Relaxed structures: amorphous Ta65Al27Hf8 oxide

A learned potential made each cell by melting and quenching, and DFT then relaxed it at 0 K.

A cell of the glass, with its volume free (Al8Hf3O68Ta20), relaxed in r2SCAN+rVV10:
99
Lattice="11.0851 0 0 0 11.0851 0 0 0 11.0851" pbc="T T T"
O 0.925 8.153 0.113
Ta 5.669 10.763 0.388
O 2.791 0.53 0.462
O 0.771 1.934 0.586
O 3.564 6.676 0.639
O 7.304 10.033 0.678
O 4.352 9.383 0.834
O 4.369 3.756 0.855
O 9.734 3.898 1.155
O 9.627 8.862 1.315
O 2.063 4.434 1.625
O 6.868 4.734 1.704
Ta 4.115 7.897 1.878
Ta 0.414 8.476 1.852
Ta 1.537 0.937 2.134
O 6.025 7.636 2.081
O 0.534 10.474 2.08
O 5.315 0.294 2.215
Al 8.483 4.281 2.247
O 2.29 8.513 2.464
O 10.975 6.864 2.551
O 3.131 2.062 2.711
Ta 3.562 3.992 2.71
O 4.597 5.623 2.94
Ta 6.536 6.06 3.027
O 8.55 5.89 3.055
O 0.357 1.975 3.196
O 2.772 10.948 3.416
O 8.365 2.957 3.451
O 5.192 2.908 3.658
Ta 4.542 0.931 3.806
Al 10.083 6.225 3.931
O 4.029 8.096 3.89
O 10.482 4.461 4.181
O 2.574 4.309 4.338
O 0.643 8.755 4.403
Ta 10.106 2.472 4.524
Ta 2.384 9.352 4.498
O 6.627 4.884 4.585
O 9.676 0.677 4.747
O 6.386 1.106 4.819
Ta 6.86 3.051 4.845
O 6.562 7.556 4.751
O 4.794 10.308 4.87
O 0.499 6.378 5.113
O 9.334 7.455 5.132
Ta 1.105 4.588 5.431
O 3.599 1.574 5.475
Ta 4.775 7.886 5.638
Al 7.864 8.162 5.787
O 0.349 2.856 5.865
O 8.643 2.992 5.935
Al 10.923 7.837 5.911
O 7.861 9.989 5.911
O 1.78 10.624 5.902
Al 6.163 10.746 5.972
O 4.573 6.139 6.139
O 2.971 8.384 6.098
Al 9.452 10.738 6.102
O 10.572 9.451 6.579
O 6.337 3.26 6.696
O 5.727 9.093 6.87
O 1.831 5.095 7.033
O 5.553 0.663 7.309
Ta 4.012 1.692 7.261
O 10.286 0.567 7.401
O 3.899 3.529 7.354
O 7.789 7.717 7.549
O 10.738 7.024 7.569
Ta 0.899 10.604 7.564
Ta 7.877 3.367 7.836
Hf 3.665 5.456 7.817
O 2.488 0.757 8.093
O 8.763 5.033 8.087
Al 9.114 6.737 8.257
O 8.257 1.669 8.42
O 1.309 9.073 8.505
O 4.911 7.103 8.59
Ta 6.122 8.413 8.724
Al 9.8 1.022 9.083
O 2.431 6.38 9.201
O 0.535 0.521 9.429
O 6.747 3.71 9.4
Hf 0.699 7.34 9.364
O 4.065 1.933 9.497
O 4.265 4.646 9.613
O 5.522 9.976 9.636
O 10.157 2.743 9.66
O 9.676 7.575 9.776
O 9.233 10.543 9.834
Ta 2.139 1.416 10.047
O 1.886 3.303 10.025
O 7.237 7.962 10.174
Ta 5.284 3.114 10.403
O 0.523 5.392 10.531
Hf 2.714 5.13 10.844
Ta 8.746 9.046 10.798
Ta 11.055 3.617 10.99
O 6.085 1.503 11.059

A cell of the glass, with its volume free (Al9Hf2O70Ta21), relaxed in r2SCAN+rVV10:
102
Lattice="10.8819 0 0 0 10.8819 0 0 0 10.8819" pbc="T T T"
O 5.638 7.613 0.143
Al 10.22 10.313 0.325
O 6.382 2.399 0.515
O 8.726 3.359 0.663
Hf 3.675 7.187 0.736
O 6.774 5.012 0.803
O 0.699 3.544 0.88
O 10.187 6.008 0.919
Ta 6.568 0.682 1.127
O 1.708 7.282 1.194
O 10.039 8.829 1.343
O 8.207 10.624 1.298
O 10.677 0.82 1.403
Hf 1.587 1.904 1.504
O 4.042 5.656 1.985
Ta 0.144 7.232 2.148
Ta 7.662 4.139 2.333
O 3.254 2.555 2.389
Al 8.724 9.317 2.455
O 5.48 0.572 2.65
O 8.18 5.914 2.685
O 3.897 8.247 2.697
O 2.609 0.048 2.79
O 7.708 1.871 2.837
O 7.266 8.503 2.967
Ta 9.721 1.532 3.109
O 9.45 3.626 3.151
O 0.679 2.053 3.438
O 0.341 5.875 3.426
O 1.046 8.751 3.426
O 9.576 10.47 3.53
O 9.547 7.991 3.744
Ta 3.677 1.439 3.833
O 6.498 4.163 3.761
Ta 4.145 6.092 3.784
Ta 2.847 9.273 3.837
Al 6.569 1.151 4.009
Ta 7.73 7.105 4.13
Al 10.266 4.723 4.31
O 5.782 6.805 4.416
O 2.68 6.966 4.6
O 5.292 2.141 4.662
O 4.097 4.55 4.736
O 4.11 10.571 4.732
O 7.173 10.699 4.866
O 9.672 1.627 4.962
Ta 10.536 9.313 4.98
O 8.851 5.505 5.075
O 2.553 1.916 5.216
O 0.878 10.733 5.217
Al 5.608 3.842 5.414
O 0.22 3.734 5.554
Ta 0.65 1.802 5.67
O 0.442 7.849 5.926
O 2.889 8.991 5.905
O 7.647 7.782 5.983
O 7.174 3.025 6.174
O 5.593 8.809 6.247
O 9.259 9.662 6.283
Al 8.027 4.603 6.353
O 6.433 5.366 6.456
Ta 2.124 7.22 6.529
Ta 7.322 9.829 6.511
Al 4.286 9.973 6.491
Al 5.927 7.082 6.619
O 5.49 0.398 6.857
O 1.497 5.518 6.996
O 4.095 6.5 6.997
O 4.863 3.385 7.076
O 7.853 0.766 7.348
O 10.557 1.12 7.258
O 1.512 2.654 7.446
O 9.389 4.361 7.382
Ta 6.166 1.993 7.622
Ta 0.313 4.198 7.752
O 2.482 0.252 8.092
O 1.844 8.075 8.262
O 4.229 9.391 8.283
O 6.969 9.514 8.448
Ta 4.406 5.17 8.481
Ta 9.262 1.41 8.556
O 6.097 7.069 8.559
Ta 2.933 2.017 8.836
O 3.048 3.938 8.945
O 4.78 1.726 9.005
O 7.545 2.468 9.007
Ta 2.297 9.578 9.249
O 10.335 2.89 9.278
O 0.375 5.232 9.338
O 5.92 4.527 9.365
Ta 5.577 8.97 9.549
O 9.359 0.117 9.814
O 8.438 5.041 9.771
O 3.698 6.236 9.836
Ta 7.132 6.411 10.193
O 0.834 9.928 10.301
Al 7.231 3.644 10.368
O 8.184 7.789 10.413
O 2.344 1.555 10.511
O 3.524 9.03 10.601
O 5.785 10.496 10.701
Ta 10.24 4.432 10.769

A cell of the glass, with its volume free (Al8Hf3O68Ta20), relaxed in r2SCAN+rVV10:
99
Lattice="11.1855 0 0 0 11.1855 0 0 0 11.1855" pbc="T T T"
O 10.308 1.383 0.285
O 4.813 9.576 0.268
Ta 6.54 10.903 0.421
O 2.707 0.116 0.543
O 7.873 3.56 0.626
Ta 0.905 0.545 0.715
O 9.508 5.623 0.821
Ta 3.728 8.084 0.944
O 0.785 6.393 0.96
Ta 8.996 2.216 1.335
Ta 7.415 5.223 1.382
O 5.592 5.225 1.508
Al 9.519 7.258 1.523
O 7.281 9.564 1.45
O 1.269 2.184 1.586
O 5.896 0.682 1.842
O 3.206 6.46 2.1
O 10.226 3.336 2.232
O 7.89 7.014 2.177
O 5.302 7.837 2.374
O 0.638 10.763 2.411
O 2.637 8.925 2.504
Al 4.789 6.149 2.739
O 8.39 1.247 2.789
Hf 1.351 6.905 2.835
O 10.599 7.573 2.816
Ta 0.815 3.305 3.078
O 7.455 4.454 3.227
Ta 7.021 8.595 3.204
O 2.758 3.078 3.492
O 5.392 2.654 3.647
O 0.982 5.129 3.561
O 8.764 9.233 3.583
Hf 6.63 1.029 3.754
Ta 1.708 10.096 3.783
O 6.278 10.205 4.04
O 2.755 0.364 4.263
O 5.126 5.538 4.3
O 1.185 8.225 4.451
O 0.272 2.401 4.564
Hf 10.276 8.551 4.63
Ta 3.722 2.089 4.737
Ta 6.269 4.134 4.7
O 6.894 7.685 4.865
O 0.107 10.41 5.021
O 5.122 0.762 5.269
O 7.409 2.179 5.399
O 9.348 7.156 5.682
O 4.123 9.164 5.675
Al 5.516 10.267 5.748
O 4.602 3.447 5.92
O 7.417 4.535 6.134
O 2.373 2.42 6.15
Al 0.462 2.573 6.291
O 9.532 9.464 6.439
O 9.908 3.184 6.577
Ta 7.862 8.043 6.555
O 6.94 9.66 6.6
O 1.703 9.961 6.819
Ta 8.15 2.968 7.045
Ta 11.02 10.444 7.103
O 0.185 1.131 7.293
O 3.572 5.413 7.428
Ta 3.385 9.432 7.381
O 4.826 10.739 7.543
Ta 3.277 3.549 7.596
O 6.854 6.784 7.606
O 1.114 3.473 7.843
O 7.22 1.353 8.123
O 3.35 7.803 8.244
O 4.439 2.281 8.262
Al 5.512 0.942 8.402
O 7.626 4.173 8.545
O 8.733 7.988 8.554
O 0.149 9.073 8.609
O 9.721 10.933 8.612
O 9.411 2.268 8.995
Ta 7.892 5.958 9.01
Ta 0.1 2.491 9.175
Ta 3.094 6.095 9.248
O 2.784 10.245 9.221
O 9.765 5.755 9.262
Al 8.424 0.79 9.39
O 3.072 4.212 9.48
O 1.265 6.352 9.518
Ta 9.544 9.231 9.725
Al 1.353 9.409 9.909
O 1.204 1.296 9.955
O 7.921 10.203 10.049
O 5.301 0.4 10.079
O 0.211 3.839 10.537
Al 3.811 10.774 10.536
Ta 11.017 5.648 10.711
O 7.18 6.09 10.689
O 4.112 6.765 10.735
O 0.082 10.191 10.852
O 7.799 1.142 11.096
O 2.243 8.52 11.108
O 9.743 8.075 11.183

A cell of the glass, with its volume free (Al9Hf2O70Ta21), relaxed in r2SCAN+rVV10:
102
Lattice="11.0588 0 0 0 11.0588 0 0 0 11.0588" pbc="T T T"
O 4.056 7.615 0.138
Ta 2.901 9.107 0.227
Ta 0.793 4.35 0.251
O 9.437 7.926 0.295
O 3.929 2.384 0.386
O 6.056 1.124 0.472
O 9.839 3.68 0.71
O 6.6 7.106 0.696
Ta 4.802 5.984 0.831
O 1.226 10.497 0.796
Al 7.263 10.976 1.004
O 0.683 5.978 1.061
Hf 0.038 8.674 1.115
O 4.074 10.351 1.076
Ta 1.079 1.323 1.323
O 1.429 3.238 1.61
Ta 4.38 1.057 1.685
O 5.428 4.232 1.7
O 3.146 5.723 1.714
O 2.067 8.247 1.692
O 6.635 9.632 1.974
O 8.217 0.894 2.096
O 9.948 9.905 2.229
O 10.581 1.421 2.322
O 2.628 1.102 2.44
Ta 9.023 2.813 2.4
Ta 6.758 7.893 2.6
O 5.357 6.472 2.752
O 8.481 7.39 2.823
Ta 1.854 6.612 2.874
O 0.116 7.619 2.872
O 7.298 3.368 3.049
O 5.395 1.377 3.201
O 9.997 4.03 3.364
Ta 5.708 4.602 3.603
Ta 9.418 10.95 3.714
Al 9.798 7.696 3.91
O 1.256 5.289 4.065
O 8.928 1.806 4.207
O 3.976 4.267 4.196
O 2.666 7.565 4.228
O 6.404 8.377 4.396
Hf 6.912 1.707 4.536
O 7.551 10.755 4.478
O 6.935 5.806 4.553
O 10.952 0.412 4.745
O 9.688 9.224 4.763
O 10.122 6.43 5.018
O 4.227 9.82 4.954
O 1.049 3.105 5.136
Ta 10.738 4.708 5.103
Al 6.045 9.957 5.168
O 6.164 3.49 5.298
Al 2.806 3.605 5.348
Al 3.627 8.225 5.521
O 3.051 1.838 5.603
O 8.973 4.024 5.75
O 5.577 0.627 5.763
Al 3.739 0.213 5.948
Ta 1.062 1.277 5.932
O 4.705 6.909 5.901
Ta 6.58 6.968 6.038
O 2.035 10.779 6.278
O 8.264 7.725 6.404
Al 9.561 8.89 6.563
O 5.995 9.018 6.747
O 7.325 1.915 6.802
Ta 7.523 3.837 6.791
O 2.758 4.365 6.962
O 0.099 4.857 6.975
O 9.082 10.512 7.089
O 0.122 8.556 7.198
O 6.717 5.491 7.286
O 3.301 8.704 7.254
Al 5.848 1.209 7.574
O 0.441 1.829 7.595
O 4.314 0.216 7.711
Ta 1.529 5.02 8.205
O 1.8 6.806 8.33
Ta 1.551 8.871 8.331
Ta 4.976 9.495 8.309
O 8.468 3.581 8.47
O 6.555 10.943 8.562
O 5.611 2.491 8.849
O 8.816 8.68 8.825
Ta 8.43 10.589 8.825
O 0.932 10.554 8.86
Al 0.209 1.04 9.151
O 6.092 8.43 9.398
O 9.544 0.844 9.511
O 3.404 9.552 9.482
O 10.748 4.653 9.617
O 8.171 6.052 9.851
O 2.152 4.438 9.966
Ta 8.874 4.354 10.077
Ta 7.868 7.919 10.34
O 1.231 8.436 10.3
O 5.041 4.858 10.355
O 0.79 1.918 10.57
Ta 5.58 3.027 10.624
O 7.864 9.996 10.731
O 7.436 3.413 11.009

A cell of the glass, with its volume free (Al8Hf3O68Ta20), relaxed in r2SCAN+rVV10:
99
Lattice="10.9281 0 0 0 10.9281 0 0 0 10.9281" pbc="T T T"
O 3.079 1.165 0.165
O 8.157 4.612 0.179
Ta 10.697 9.584 0.215
O 1.216 8.174 0.263
Ta 4.361 10.564 0.32
O 6.251 9.988 0.412
O 7.605 1.674 0.637
O 0.487 0.476 0.657
O 2.912 5.837 0.889
O 4.445 3.457 0.99
O 10.616 3.12 1.074
Ta 9.752 4.794 1.091
Ta 4.725 5.705 1.598
O 0.582 5.739 1.858
O 10.19 9.112 1.954
O 3.816 10.033 2.035
O 6.513 5.263 2.229
Al 7.414 1.649 2.403
Hf 0.659 1.886 2.396
O 4.623 7.393 2.359
O 5.668 1.606 2.645
O 2.585 2.13 2.672
O 9.112 5.417 2.744
O 8.429 0.292 2.9
Ta 4.287 2.86 2.906
O 4.075 4.721 3.15
O 8.219 2.961 3.251
O 0.244 0.195 3.463
O 2.321 7.565 3.538
Ta 3.929 8.809 3.549
O 5.895 9.376 3.629
Ta 9.46 9.87 3.61
Ta 1.126 6.172 3.671
O 8.444 8.274 3.7
O 0.004 2.95 3.833
Ta 7.512 4.956 3.774
O 6.055 3.79 4.352
O 1.934 4.731 4.402
Al 9.393 2.822 4.603
O 2.789 10.017 4.555
O 6.941 6.468 4.804
Ta 6.871 8.385 4.86
Al 1.152 10.527 4.879
O 10.894 6.705 4.998
O 3.825 2.546 5.098
O 10.746 9.374 5.126
O 4.639 8.109 5.248
O 8.823 4.398 5.296
O 8.118 10.063 5.313
O 6.773 1.583 5.581
Al 2.877 4.09 5.719
O 9.632 1.745 5.95
O 1.335 0.764 6.168
Ta 5.79 3.176 6.186
Al 10.681 7.956 6.216
O 4.481 4.747 6.323
O 5.061 10.887 6.379
Ta 7.019 0.044 6.596
O 6.453 8.984 6.737
Al 4.6 9.134 6.721
Hf 3.31 1.13 6.763
Al 0.203 2.035 6.853
O 1.872 3.087 6.854
O 2.326 5.577 6.859
Al 8.844 4.249 7.061
O 9.158 7.806 7.088
O 7.233 3.597 7.186
O 1.089 8.357 7.312
O 10.506 3.733 7.365
O 3.156 10.036 7.476
O 4.8 2.323 7.578
O 4.009 7.836 7.819
Ta 4.051 5.852 7.931
Ta 1.128 4.658 8.102
O 5.887 5.861 8.128
O 0.023 6.135 8.107
O 7.499 0.349 8.398
O 8.552 5.248 8.472
O 0.179 1.642 8.645
Ta 2.341 8.69 8.62
O 2.841 1.531 8.734
Ta 9.313 7.089 8.837
O 3.508 4.376 8.976
O 2.418 6.766 9.249
O 1.218 10.173 9.472
O 10.211 8.548 9.604
O 6.14 3.575 9.687
Ta 6.906 5.301 9.736
O 7.713 7.177 9.797
Ta 1.396 1.045 9.876
Hf 4.394 2.72 9.919
O 1.145 4.48 9.983
O 5.387 0.939 10.056
O 3.624 9.339 10.135
Ta 7.324 0.293 10.394
O 10.262 6.159 10.713
O 9.006 10.401 10.722
O 5.46 5.992 10.78
Ta 1.387 6.291 10.912

A cell of the glass, with its volume free (Al9Hf2O70Ta21), relaxed in r2SCAN+rVV10:
102
Lattice="11.0839 0 0 0 11.0839 0 0 0 11.0839" pbc="T T T"
Hf 3.297 2.045 0.104
O 1.386 0.932 0.228
O 6.65 4.592 0.247
O 8.058 9.412 0.348
O 1.623 9.152 0.65
Al 1.755 4.49 0.71
O 1.615 6.161 0.664
O 5.271 9.411 0.79
O 3.297 3.791 1.358
O 8.259 6.317 1.408
O 9.916 8.16 1.521
O 3.34 0.564 1.626
O 8.616 3.667 1.565
O 0.583 3.598 1.69
Ta 1.55 10.675 1.683
Ta 8.943 10.064 1.883
O 8.489 0.761 2.026
O 10.797 10.583 2.034
Ta 7.05 5.017 2.232
Ta 4.665 10.322 2.316
O 5.245 5.561 2.395
O 5.953 0.551 2.485
O 10.445 5.8 2.783
Al 8.353 2.288 2.887
O 6.727 3.236 3.03
Ta 9.177 7.207 3.115
O 2.767 9.682 3.094
Ta 3.806 4.533 3.156
O 8.236 9.017 3.268
Ta 0.262 4.277 3.367
O 2.03 5.103 3.42
O 4.186 2.782 3.513
O 1.427 0.609 3.624
O 10.002 2.612 3.587
O 5.446 9.007 3.594
O 7.773 5.962 3.744
O 4.167 0.37 4.125
Ta 5.673 1.694 4.171
O 7.633 1.615 4.462
O 9.572 0.114 4.708
Ta 11.028 1.309 4.664
O 10.098 7.617 4.714
O 1.047 3.04 4.779
O 4.381 5.061 4.962
Ta 2.644 10.652 4.953
O 10.665 4.982 5.22
Ta 5.655 9.074 5.421
O 6.159 11.032 5.369
O 5.269 2.511 5.848
Ta 8.037 0.22 5.948
O 5.913 7.256 5.857
O 3.817 9.369 5.859
O 0.898 10.59 5.876
Al 10.358 6.528 6.038
O 2.943 1.026 6.205
O 10.757 1.936 6.427
O 7.445 9.312 6.357
O 6.95 4.512 6.513
Ta 0.378 3.789 6.62
Ta 5.145 5.648 6.56
O 2.323 3.704 6.868
O 8.871 6.862 7.044
O 7.723 1.626 7.081
Al 6.452 2.883 7.221
O 9.517 4.199 7.278
O 0.441 6.034 7.299
O 9.284 10.496 7.251
Ta 3.547 2.364 7.373
O 3.749 6.533 7.382
Al 11.036 10.391 7.379
Al 8.766 8.721 7.529
O 10.751 8.623 7.614
O 4.806 4.022 7.863
Ta 8.183 5.246 7.913
O 5.332 1.598 8.054
O 6.297 5.978 8.415
O 0.398 3.301 8.455
Al 0.459 7.316 8.494
O 0.369 0.342 8.721
O 2.728 1.751 8.944
O 7.211 3.545 8.919
Al 3.623 7.216 8.984
O 8.095 8.345 9.113
O 4.773 8.519 9.168
O 1.976 7.669 9.33
O 6.776 10.615 9.349
Ta 0.605 1.93 9.679
Ta 6.039 1.18 9.757
Ta 5.495 4.778 9.777
O 8.788 5.314 9.834
O 4.065 5.872 10.074
O 10.717 7.379 10.088
Ta 6.246 8.905 10.228
O 4.867 3.01 10.282
O 9.98 2.49 10.418
O 1.818 3.324 10.502
O 4.583 0.524 10.602
Ta 8.412 3.48 10.744
O 6.684 7.204 10.774
O 7.372 1.923 10.917
Hf 8.807 7.429 10.868
Al 1.19 7.611 11.005
